Relaxed crystal structures

GeCl2 (Pnma), relaxed in rev-vdW-DF2:
{"group": "Pnma", "cell": {"a": 8.313, "b": 3.794, "c": 9.466}, "sites": [["Ge", "4c", 0.0929, 0.25, 0.1731], ["Cl", "4c", 0.0142, 0.25, 0.6749], ["Cl", "4c", 0.3382, 0.25, 0.4466]]}

GeF2 (P212121), relaxed in rev-vdW-DF2:
{"group": "P2_12_12_1", "cell": {"a": 4.679, "b": 5.182, "c": 8.027}, "sites": [["Ge", "4a", 0.2561, 0.0142, 0.1234], ["F", "4a", 0.4138, 0.235, 0.29], ["F", "4a", 0.5379, 0.1104, 0.9666]]}

GeOF2 (Cc), relaxed in rev-vdW-DF2:
{"group": "Cc", "cell": {"a": 9.419, "b": 5.198, "c": 5.139, "beta": 130.56}, "sites": [["Ge", "4a", 0, 0.3213, 0], ["O", "4a", 0.9538, 0.393, 0.6166], ["F", "4a", 0.0869, 0.0952, 0.3249], ["F", "4a", 0.2727, 0.3668, 0.2473]]}

GeOF2 (C2/c), relaxed in rev-vdW-DF2:
{"group": "C2/c", "cell": {"a": 8.783, "b": 5.013, "c": 5.301, "beta": 131.97}, "sites": [["Ge", "4c", 0.25, 0.25, 0], ["O", "4e", 0.5, 0.379, 0.25], ["F", "8f", 0.3204, 0.0692, 0.3923]]}

TiGe2OF6 (C2), relaxed in rev-vdW-DF2:
{"group": "C2", "cell": {"a": 14.7, "b": 4.313, "c": 5.439, "beta": 112.16}, "sites": [["Ti", "2a", 0, 0.04, 0], ["O", "2a", 0, 0.42, 0], ["Ge", "4c", 0.1973, 0.0031, 0.6998], ["F", "4c", 0.1174, 0.9419, 0.3164], ["F", "4c", 0.0792, 0.9505, 0.7874], ["F", "4c", 0.1714, 0.4198, 0.647]]}

GeBr2 (P-3m1), relaxed in rev-vdW-DF2:
{"group": "P-3m1", "cell": {"a": 4.014, "c": 6.319}, "sites": [["Ge", "1a", 0, 0, 0], ["Br", "2d", "1/3", "2/3", 0.2576]]}

Ge2MoSe2F4 (P-6m2), relaxed in rev-vdW-DF2:
{"group": "P-6m2", "cell": {"a": 3.428, "c": 16.216}, "sites": [["Mo", "1a", 0, 0, 0], ["Se", "2h", "1/3", "2/3", 0.1007], ["F", "2g", 0, 0, 0.2734], ["Ge", "2i", "2/3", "1/3", 0.3403], ["F", "2h", "1/3", "2/3", 0.4068]]}

GeF2 (P-3m1), relaxed in rev-vdW-DF2:
{"group": "P-3m1", "cell": {"a": 3.584, "c": 4.157}, "sites": [["Ge", "1a", 0, 0, 0], ["F", "2d", "1/3", "2/3", 0.2328]]}

InGe2Cl6F (P-6m2), relaxed in rev-vdW-DF2:
{"group": "P-6m2", "cell": {"a": 3.938, "c": 19.719}, "sites": [["In", "1a", 0, 0, 0], ["F", "1c", "1/3", "2/3", 0], ["Cl", "2g", 0, 0, 0.1164], ["Cl", "2h", "1/3", "2/3", 0.2606], ["Ge", "2i", "2/3", "1/3", 0.3348], ["Cl", "2g", 0, 0, 0.4092]]}

InGe2Br4F3 (P-6m2), relaxed in rev-vdW-DF2:
{"group": "P-6m2", "cell": {"a": 3.957, "c": 19.009}, "sites": [["In", "1a", 0, 0, 0], ["F", "1c", "1/3", "2/3", 0], ["F", "2g", 0, 0, 0.1014], ["Br", "2h", "1/3", "2/3", 0.2291], ["Ge", "2i", "2/3", "1/3", 0.3151], ["Br", "2g", 0, 0, 0.4029]]}

GaGe2Br4F3 (P-6m2), relaxed in rev-vdW-DF2:
{"group": "P-6m2", "cell": {"a": 3.847, "c": 19.044}, "sites": [["Ga", "1a", 0, 0, 0], ["F", "1c", "1/3", "2/3", 0], ["F", "2g", 0, 0, 0.0906], ["Br", "2h", "1/3", "2/3", 0.2242], ["Ge", "2i", "2/3", "1/3", 0.3132], ["Br", "2g", 0, 0, 0.4034]]}

AlGe2Br4F3 (P-6m2), relaxed in rev-vdW-DF2:
{"group": "P-6m2", "cell": {"a": 3.796, "c": 19.16}, "sites": [["Al", "1a", 0, 0, 0], ["F", "1c", "1/3", "2/3", 0], ["F", "2g", 0, 0, 0.0857], ["Br", "2h", "1/3", "2/3", 0.2233], ["Ge", "2i", "2/3", "1/3", 0.3133], ["Br", "2g", 0, 0, 0.4041]]}

YGe2Br4F3 (P-6m2), relaxed in r2SCAN+rVV10:
{"group": "P-6m2", "cell": {"a": 4.008, "c": 19.069}, "sites": [["Y", "1a", 0, 0, 0], ["F", "1c", "1/3", "2/3", 0], ["F", "2g", 0, 0, 0.1044], ["Br", "2h", "1/3", "2/3", 0.2333], ["Ge", "2i", "2/3", "1/3", 0.3169], ["Br", "2g", 0, 0, 0.4013]]}

YGe2Br6F (P-6m2), relaxed in r2SCAN+rVV10:
{"group": "P-6m2", "cell": {"a": 4.015, "c": 21.572}, "sites": [["Y", "1a", 0, 0, 0], ["F", "1c", "1/3", "2/3", 0], ["Br", "2g", 0, 0, 0.1196], ["Br", "2h", "1/3", "2/3", 0.264], ["Ge", "2i", "2/3", "1/3", 0.3382], ["Br", "2g", 0, 0, 0.4124]]}

ScGe2Cl6F (P-6m2), relaxed in r2SCAN+rVV10:
{"group": "P-6m2", "cell": {"a": 3.812, "c": 20.066}, "sites": [["Sc", "1a", 0, 0, 0], ["F", "1c", "1/3", "2/3", 0], ["Cl", "2g", 0, 0, 0.1135], ["Cl", "2h", "1/3", "2/3", 0.2602], ["Ge", "2i", "2/3", "1/3", 0.3354], ["Cl", "2g", 0, 0, 0.4107]]}

ScGe2Cl6F (P-6m2), relaxed in rev-vdW-DF2:
{"group": "P-6m2", "cell": {"a": 3.836, "c": 20.077}, "sites": [["Sc", "1a", 0, 0, 0], ["F", "1c", "1/3", "2/3", 0], ["Cl", "2g", 0, 0, 0.1137], ["Cl", "2h", "1/3", "2/3", 0.2601], ["Ge", "2i", "2/3", "1/3", 0.3357], ["Cl", "2g", 0, 0, 0.4115]]}
